Relaxed surfaces of AuLi3 (Fm-3m)

Miller indices refer to the conventional cell with roughly a = 6.3 Å. A slab's termination, or an adsorbate's site, needn't be the most stable one. Unless it was free, the lattice is the bulk crystal's, which may come from another functional.

A (110) slab (7 Au and 21 Li atoms), relaxed in r2SCAN+rVV10:
28
Lattice="4.4041 0 0 0 6.2283 0 0 0 27.4322" pbc="T T F"
Li 2.202 1.438 6.865
Li 2.202 4.791 6.865
Li 0 3.114 7.344
Au 0 0 7.383
Au 2.202 3.114 9.089
Li 2.202 0 9.201
Li 0 1.583 9.42
Li 0 4.646 9.42
Li 2.202 1.572 11.442
Li 2.202 4.656 11.442
Au 0 0 11.537
Li 0 3.114 11.619
Li 2.202 0 13.716
Li 0 1.535 13.716
Au 2.202 3.114 13.716
Li 0 4.693 13.716
Li 0 3.114 15.813
Au 0 0 15.895
Li 2.202 1.572 15.991
Li 2.202 4.656 15.991
Li 0 1.583 18.012
Li 0 4.646 18.012
Li 2.202 0 18.231
Au 2.202 3.114 18.343
Au 0 0 20.049
Li 0 3.114 20.088
Li 2.202 1.438 20.567
Li 2.202 4.791 20.567

A (311) slab (14 Au and 42 Li atoms), relaxed in r2SCAN+rVV10 with the first 22 atoms held:
56
Lattice="7.628 0 0 2.5427 8.4331 0 0 0 27.3653" pbc="T T F"
Li 7.628 2.3 11.335
Li 8.899 6.517 11.335
Au 5.085 3.067 11.805
Au 6.357 7.283 11.805
Li 2.543 3.833 12.274
Li 3.814 8.05 12.274
Li 6.357 0.383 12.744
Li 7.628 4.6 12.744
Li 3.814 1.15 13.213
Li 5.085 5.367 13.213
Au 1.271 1.917 13.683
Au 2.543 6.133 13.683
Li 6.357 2.683 14.152
Li 7.628 6.9 14.152
Li 3.814 3.45 14.622
Li 5.085 7.666 14.622
Li 0 0 15.091
Li 1.271 4.217 15.091
Au 5.085 0.767 15.561
Au 6.357 4.983 15.561
Li 2.543 1.533 16.03
Li 3.814 5.75 16.03
Li 3.988 3.408 6.848
Li 7.397 4.737 7.395
Li 6.265 0.373 7.502
Li 4.542 7.843 7.96
Au 3.888 1.249 8.332
Li 1.268 2.15 8.349
Au 5.006 5.281 8.348
Li 2.348 6.004 8.419
Li 6.11 2.818 9.02
Li 7.006 7.046 9.125
Li 3.498 3.536 9.665
Au 0.011 0.031 9.818
Au 8.597 4.294 9.85
Li 5.212 0.778 10.479
Li 2.502 1.016 10.566
Li 6.265 4.961 10.563
Li 3.991 6.226 10.592
Li 7.668 2.817 16.799
Li 8.722 6.04 16.774
Li 6.448 7.305 16.802
Li 4.958 3.055 16.886
Au 2.531 3.803 17.548
Au 4.117 7.972 17.515
Li 6.673 0.297 17.7
Li 5.707 5.22 18.241
Li 4.06 1.016 18.345
Li 2.737 6.262 18.946
Li 1.275 1.683 19.016
Au 6.282 2.584 19.033
Au 7.707 6.985 19.017
Li 8.171 4.423 19.405
Li 3.906 3.46 19.863
Li 5.316 7.53 19.97
Li 6.183 0.426 20.517

A (311) slab (20 Au and 60 Li atoms), relaxed in r2SCAN+rVV10 with the first 22 atoms held:
80
Lattice="7.628 0 0 2.5427 8.4331 0 0 0 32.9989" pbc="T T F"
Li 6.357 2.683 14.152
Li 7.628 6.9 14.152
Li 3.814 3.45 14.622
Li 5.085 7.666 14.622
Li 0 0 15.091
Li 1.271 4.217 15.091
Au 5.085 0.767 15.561
Au 6.357 4.983 15.561
Li 2.543 1.533 16.03
Li 3.814 5.75 16.03
Li 7.628 2.3 16.499
Li 8.899 6.517 16.499
Li 5.085 3.067 16.969
Li 6.357 7.283 16.969
Au 2.543 3.833 17.438
Au 3.814 8.05 17.438
Li 6.357 0.383 17.908
Li 7.628 4.6 17.908
Li 3.814 1.15 18.377
Li 5.085 5.367 18.377
Li 1.271 1.917 18.847
Li 2.543 6.133 18.847
Li 4.139 3.358 6.793
Li 7.541 4.7 7.298
Li 6.39 0.295 7.394
Li 4.71 7.775 7.741
Au 4.049 1.183 8.255
Li 1.447 2.097 8.252
Au 5.169 5.219 8.299
Li 2.522 5.932 8.33
Li 6.288 2.749 8.951
Li 7.132 6.976 9.078
Li 3.655 3.468 9.613
Au 8.705 4.256 9.729
Au 2.699 8.43 9.656
Li 5.374 0.715 10.434
Li 2.642 0.778 10.41
Li 4.208 6.357 10.458
Li 6.382 4.889 10.563
Li 7.873 2.209 11.226
Li 9.057 6.496 11.175
Au 5.227 2.956 11.814
Au 6.448 7.266 11.831
Li 2.637 3.829 12.063
Li 3.737 8.086 12.34
Li 6.309 0.409 12.824
Li 7.719 4.566 12.763
Li 3.718 1.192 13.092
Li 5.037 5.35 13.114
Au 1.253 1.95 13.726
Au 2.514 6.118 13.688
Au 6.385 2.698 19.31
Au 7.646 6.866 19.273
Li 3.862 3.466 19.885
Li 5.182 7.624 19.907
Li 8.808 4.25 20.236
Li 2.591 8.407 20.175
Li 5.162 0.73 20.659
Li 6.262 4.987 20.936
Au 2.451 1.55 21.168
Au 3.672 5.861 21.185
Li 7.47 2.32 21.824
Li 8.654 6.608 21.773
Li 2.518 3.927 22.436
Li 4.691 2.459 22.541
Li 6.257 8.038 22.588
Li 3.525 8.101 22.565
Au 6.2 0.386 23.343
Au 7.822 4.561 23.27
Li 5.244 5.349 23.386
Li 1.767 1.841 23.921
Li 2.611 6.067 24.048
Li 6.377 2.885 24.669
Au 3.731 3.597 24.7
Li 7.452 6.719 24.747
Au 4.85 7.634 24.744
Li 4.189 1.042 25.258
Li 7.595 0.088 25.605
Li 1.358 4.117 25.701
Li 4.761 5.458 26.206

A (111) slab (8 Au and 24 Li atoms), relaxed in r2SCAN+rVV10 with the first 14 atoms held:
32
Lattice="4.4041 0 0 0 7.628 0 0 0 28.6036" pbc="T T F"
Li 0 0 11.605
Li 2.202 3.814 11.605
Au 0 2.543 12.504
Au 2.202 6.357 12.504
Li 2.202 1.271 13.403
Li 0 5.085 13.403
Li 0 0 14.302
Li 2.202 3.814 14.302
Li 0 2.543 15.201
Li 2.202 6.357 15.201
Au 2.202 1.271 16.1
Au 0 5.085 16.1
Li 0 0 16.999
Li 2.202 3.814 16.999
Li 0 2.561 7.456
Li 2.202 0.708 7.746
Li 0 5.409 7.866
Au 2.202 3.669 8.872
Au 0 0.13 9.053
Li 2.202 6.237 9.647
Li 0 2.648 9.919
Li 2.202 1.247 10.513
Li 0 5.148 10.665
Li 2.202 6.294 17.939
Li 0 2.567 18.09
Li 2.202 1.166 18.685
Li 0 5.205 18.957
Au 2.202 3.684 19.551
Au 0 0.145 19.732
Li 2.202 6.033 20.738
Li 0 3.106 20.858
Li 2.202 1.253 21.147

A (331) slab (16 Au and 48 Li atoms), relaxed in r2SCAN+rVV10:
64
Lattice="8.8081 0 0 2.202 9.5984 0 0 0 25.6509" pbc="T T F"
Li 4.196 3.103 7.249
Li 1.731 1.44 7.311
Li 6.723 1.524 7.364
Li 8.66 4.012 7.65
Li 8.436 8.279 7.872
Au 4.201 0.377 7.986
Li 4.417 8.05 8.062
Au 10.83 9.374 8.152
Li 1.71 6.344 8.561
Li 6.827 6.103 8.748
Au 2.083 3.565 9.082
Au 6.465 3.488 9.238
Li 4.263 5.037 9.153
Li 8.68 1.974 9.518
Li 4.269 2.166 9.721
Li 2.1 0.505 9.936
Li 6.484 0.467 9.96
Li 6.498 8.557 10.167
Li 2.145 8.406 10.442
Li 8.719 4.438 10.506
Au 8.667 7.115 10.586
Au 4.406 7.085 10.673
Li 2.235 5.571 11.101
Li 6.416 5.425 11.18
Li 1.924 2.717 11.581
Li 4.315 3.88 11.724
Li 6.711 2.517 11.863
Au 8.865 0.93 12.001
Au 4.314 1.024 12.063
Li 4.412 9.029 12.452
Li 6.686 7.592 12.636
Li 8.796 9.221 12.586
Li 2.122 7.563 13.015
Li 8.821 5.935 13.065
Li 4.396 6.126 13.199
Au 2.292 4.533 13.588
Au 6.55 4.627 13.65
Li 8.703 3.04 13.788
Li 2.291 1.677 13.927
Li 4.682 2.84 14.07
Li 0.19 0.132 14.471
Li 6.573 9.585 14.55
Au 4.402 8.07 14.978
Li 6.695 1.119 15.145
Au 8.95 8.04 15.065
Li 6.663 6.749 15.209
Li 2.31 6.598 15.484
Li 4.506 5.052 15.714
Li 8.93 5.09 15.691
Li 2.337 3.391 15.93
Li 6.734 3.583 16.133
Au 8.949 2.069 16.413
Li 2.343 0.52 16.498
Au 4.523 1.992 16.569
Li 10.789 9.052 16.903
Li 7.098 8.812 17.089
Au 6.786 5.781 17.499
Li 4.392 7.106 17.588
Au 2.406 5.18 17.665
Li 9.181 6.876 17.779
Li 6.754 1.545 18.001
Li 8.691 4.033 18.286
Li 4.875 4.117 18.34
Li 2.41 2.454 18.402

A (331) slab (24 Au and 72 Li atoms), relaxed in r2SCAN+rVV10:
96
Lattice="8.8081 0 0 2.202 9.5984 0 0 0 31.3664" pbc="T T F"
Li 6.842 1.519 7.256
Li 4.346 3.133 7.322
Li 1.905 1.435 7.366
Li 8.81 3.939 7.644
Li 8.545 8.233 7.828
Au 4.338 0.369 8.029
Au 10.937 9.386 8.046
Li 4.527 8.032 8.075
Li 1.82 6.289 8.524
Li 6.951 6.03 8.627
Au 2.191 3.531 9.146
Au 6.542 3.462 9.138
Li 4.363 5.066 9.224
Li 8.794 1.899 9.536
Li 6.525 0.509 9.788
Li 4.339 2.152 9.789
Li 2.214 0.438 10.001
Li 6.576 8.485 10.195
Li 2.173 8.439 10.319
Li 8.778 4.375 10.468
Au 8.75 7.047 10.457
Au 4.394 7.142 10.756
Li 2.261 5.536 11.103
Li 6.478 5.518 11.153
Li 2.009 2.607 11.671
Li 6.736 2.593 11.654
Li 4.37 3.913 11.769
Au 8.793 0.895 12.073
Au 4.375 1.046 12.164
Li 8.749 9.073 12.253
Li 4.42 9.112 12.564
Li 2.143 7.643 12.828
Li 6.629 7.645 12.801
Li 8.794 5.952 12.976
Li 4.38 6.15 13.244
Li 8.765 3.119 13.632
Au 2.262 4.521 13.591
Au 6.511 4.548 13.616
Li 6.664 1.438 14.095
Li 4.424 2.947 14.125
Li 2.118 1.62 14.21
Li 2.226 9.58 14.624
Li 4.37 0.037 14.696
Au 8.809 8.101 14.761
Au 4.388 8.064 15.089
Li 2.158 6.558 15.28
Li 6.634 6.639 15.306
Li 8.776 4.968 15.592
Li 4.436 5.135 15.774
Li 2.246 3.546 16.086
Li 6.578 3.464 16.061
Au 8.824 2.04 16.277
Au 4.403 2.003 16.605
Li 2.178 0.524 16.742
Li 6.64 0.468 16.671
Li 8.788 7.156 17.242
Li 2.286 8.483 17.156
Li 6.548 8.665 17.271
Li 4.447 6.984 17.735
Au 2.142 5.582 17.775
Au 6.702 5.556 17.75
Li 8.832 3.954 18.123
Li 4.418 4.152 18.39
Li 2.261 2.461 18.538
Li 6.583 2.459 18.565
Li 8.792 0.991 18.802
Li 4.463 1.031 19.114
Au 8.837 9.057 19.202
Au 4.42 9.209 19.294
Li 8.842 6.191 19.598
Li 2.395 7.497 19.696
Li 6.476 7.511 19.712
Li 6.734 4.586 20.214
Li 2.143 4.568 20.264
Au 8.818 2.962 20.61
Au 4.462 3.057 20.909
Li 4.434 5.728 20.898
Li 2.231 1.665 21.048
Li 6.636 1.619 21.171
Li 8.796 0.067 21.366
Li 8.874 7.951 21.577
Li 6.687 9.594 21.578
Li 4.418 8.204 21.831
Li 8.85 5.037 22.143
Au 2.213 6.572 22.22
Au 6.67 6.641 22.228
Li 6.261 4.073 22.74
Li 2.584 3.814 22.842
Au 6.672 0.136 23.337
Au 2.275 0.718 23.321
Li 8.686 2.071 23.291
Li 4.667 1.871 23.538
Li 4.402 6.164 23.723
Li 8.866 6.97 24.044
Li 2.499 8.668 24.001
Li 6.37 8.585 24.111

A (310) slab (11 Au and 33 Li atoms), relaxed in r2SCAN+rVV10:
44
Lattice="6.2283 0 0 0 9.8478 0 0 0 24.0678" pbc="T T F"
Li 3.114 1.024 6.593
Li 1.577 4.902 7.134
Li 4.651 4.902 7.134
Au 0 0.12 7.315
Li 1.572 7.948 7.868
Li 4.656 7.948 7.868
Li 0 2.632 7.96
Au 3.114 3.04 8.279
Au 0 5.992 9.03
Li 1.711 0.882 9.069
Li 4.517 0.882 9.069
Li 3.114 5.96 9.283
Li 0 8.851 9.94
Li 1.448 3.958 10.011
Li 4.781 3.958 10.011
Au 3.114 8.712 10.071
Au 0 1.927 10.969
Li 3.114 2.111 11.075
Li 1.466 6.913 11.079
Li 4.762 6.913 11.079
Li 1.578 0 12.034
Li 4.65 0 12.034
Li 0 4.924 12.034
Au 3.114 4.924 12.034
Li 1.466 2.935 12.988
Li 4.762 2.935 12.988
Li 3.114 7.736 12.993
Au 0 7.921 13.099
Au 3.114 1.136 13.997
Li 0 0.997 14.128
Li 1.448 5.89 14.057
Li 4.781 5.89 14.057
Li 3.114 3.887 14.784
Au 0 3.856 15.038
Li 1.711 8.965 14.998
Li 4.517 8.965 14.998
Au 3.114 6.808 15.788
Li 0 7.215 16.108
Li 1.572 1.9 16.2
Li 4.656 1.9 16.2
Au 0 9.728 16.753
Li 1.577 4.946 16.934
Li 4.651 4.946 16.934
Li 3.114 8.823 17.475

A (531) slab (20 Au and 60 Li atoms), relaxed in r2SCAN+rVV10 with the first 30 atoms held:
80
Lattice="7.628 0 0 2.5427 15.0427 0 0 0 24.7477" pbc="T T F"
Li 2.543 6.017 10.532
Li 3.814 13.538 10.532
Au 5.085 6.877 10.795
Au 6.357 14.398 10.795
Li 6.357 0.215 11.058
Li 7.628 7.736 11.058
Li 1.271 1.074 11.321
Li 2.543 8.596 11.321
Li 3.814 1.934 11.584
Li 5.085 9.455 11.584
Au 6.357 2.794 11.847
Au 7.628 10.315 11.847
Li 1.271 3.653 12.111
Li 2.543 11.175 12.111
Li 3.814 4.513 12.374
Li 5.085 12.034 12.374
Li 6.357 5.372 12.637
Li 7.628 12.894 12.637
Au 1.271 6.232 12.9
Au 2.543 13.753 12.9
Li 3.814 7.092 13.163
Li 5.085 14.613 13.163
Li 5.085 0.43 13.427
Li 6.357 7.951 13.427
Li 7.628 1.289 13.69
Li 8.899 8.811 13.69
Au 2.543 2.149 13.953
Au 3.814 9.67 13.953
Li 5.085 3.009 14.216
Li 6.357 10.53 14.216
Li 8.464 9.182 6.916
Li 3.778 3.053 7.243
Li 5.109 10.472 7.198
Li 1.086 4.986 7.654
Li 2.375 12.23 7.712
Au 6.126 4.18 7.939
Au 7.45 11.526 7.913
Li 3.756 5.759 8.245
Li 5.039 13.192 8.248
Li 6.432 6.793 8.285
Li 7.728 14.216 8.261
Au 1.302 7.456 8.833
Au 2.604 14.869 8.845
Li 3.735 8.49 8.874
Li 2.579 0.9 8.964
Li 7.902 2.487 8.957
Li 5.317 1.869 9.306
Li 6.505 9.358 9.306
Li 9.063 10.111 9.444
Au 2.62 3.503 9.634
Au 3.926 11.011 9.652
Li 5.064 4.36 10.129
Li 6.366 11.881 10.131
Li 7.641 5.05 10.18
Li 8.921 12.699 10.222
Li 7.607 3.848 14.526
Li 2.533 4.666 14.617
Li 8.886 11.497 14.568
Li 3.835 12.187 14.619
Au 4.973 5.536 15.096
Au 6.279 13.044 15.114
Li 7.464 6.436 15.304
Li 2.395 7.189 15.441
Li 3.583 14.678 15.442
Li 3.777 0.604 15.784
Li 8.625 14.06 15.791
Au 6.295 1.678 15.903
Li 5.164 8.057 15.874
Au 7.597 9.091 15.915
Li 1.172 2.331 16.487
Li 3.86 3.355 16.5
Li 2.467 9.754 16.463
Li 5.143 10.788 16.502
Au 1.449 5.021 16.835
Au 2.773 12.367 16.809
Li 6.525 4.317 17.036
Li 7.814 11.561 17.093
Li 3.79 6.075 17.549
Li 5.122 13.494 17.504
Li 8.063 7.365 17.831

A (210) slab (16 Au and 48 Li atoms), relaxed in r2SCAN+rVV10:
64
Lattice="6.2283 0 0 0 13.9268 0 0 0 25.3615" pbc="T T F"
Li 1.525 2.192 7.065
Li 4.703 2.192 7.065
Li 0 7.901 7.532
Li 3.114 0.072 7.995
Au 0 0.194 8.053
Au 3.114 7.106 8.064
Li 1.414 11.756 8.237
Li 4.814 11.756 8.237
Li 1.583 4.986 8.409
Li 4.646 4.986 8.409
Li 3.114 9.578 9.024
Au 3.114 2.778 9.103
Li 0 2.76 9.318
Au 0 9.768 9.381
Li 1.473 7.595 9.938
Li 4.755 7.595 9.938
Li 1.609 0.71 10.01
Li 4.619 0.71 10.01
Au 3.114 12.442 10.289
Li 0 12.473 10.47
Au 0 5.483 10.654
Li 3.114 5.612 10.681
Li 1.63 3.461 11.227
Li 4.598 3.461 11.227
Li 1.643 10.456 11.24
Li 4.585 10.456 11.24
Au 0 1.424 12.007
Au 3.114 8.345 12.038
Li 0 8.48 11.975
Li 3.114 1.438 12.176
Li 1.607 13.171 12.579
Li 4.622 13.171 12.579
Li 1.507 6.327 12.782
Li 4.721 6.327 12.782
Li 0 4.133 13.186
Au 0 11.153 13.323
Au 3.114 4.147 13.354
Li 3.114 11.018 13.386
Li 1.484 2.11 14.135
Li 4.744 2.11 14.135
Li 1.471 9.042 14.121
Li 4.757 9.042 14.121
Au 3.114 0.088 14.707
Li 0 13.885 14.68
Li 3.114 7.025 14.891
Au 0 7.055 15.073
Li 1.505 4.861 15.351
Li 4.723 4.861 15.351
Li 1.641 11.903 15.424
Li 4.587 11.903 15.424
Li 3.114 2.811 16.044
Au 3.114 9.73 15.981
Au 0 2.793 16.258
Li 0 9.92 16.337
Li 1.532 0.584 16.952
Li 4.697 0.584 16.952
Li 1.7 7.742 17.124
Li 4.529 7.742 17.124
Au 3.114 5.377 17.308
Au 0 12.391 17.298
Li 0 5.499 17.367
Li 3.114 11.597 17.829
Li 1.589 3.378 18.296
Li 4.639 3.378 18.296

A (331) slab (8 Au and 24 Li atoms), relaxed in r2SCAN+rVV10 with the first 12 atoms held:
32
Lattice="4.4041 0 0 2.202 9.5984 0 0 0 25.2937" pbc="T T F"
Au 4.404 7.073 10.682
Li 2.202 5.557 11.039
Li 4.404 4.041 11.397
Li 2.202 2.526 11.754
Au 4.404 1.01 12.111
Li 4.404 9.093 12.468
Li 2.202 7.578 12.825
Li 4.404 6.062 13.183
Au 2.202 4.547 13.54
Li 4.404 3.031 13.897
Li 2.202 1.516 14.254
Li 0 0 14.612
Li 4.393 3.339 7.197
Li 2.194 1.433 7.374
Au 4.398 0.072 8.053
Li 4.4 8.165 8.085
Li 2.199 6.378 8.386
Au 2.199 3.573 9.111
Li 4.402 5.047 9.119
Li 4.401 2.088 9.6
Li 2.201 0.522 9.978
Li 2.202 8.503 10.31
Au 4.405 8.163 15.177
Li 2.203 6.582 15.26
Li 4.408 5.049 15.75
Li 2.208 3.457 16.121
Au 4.412 1.995 16.243
Li 2.21 0.796 17.032
Li 2.213 8.596 16.955
Au 2.214 5.524 17.553
Li 4.415 6.933 17.704
Li 4.411 3.78 18.253
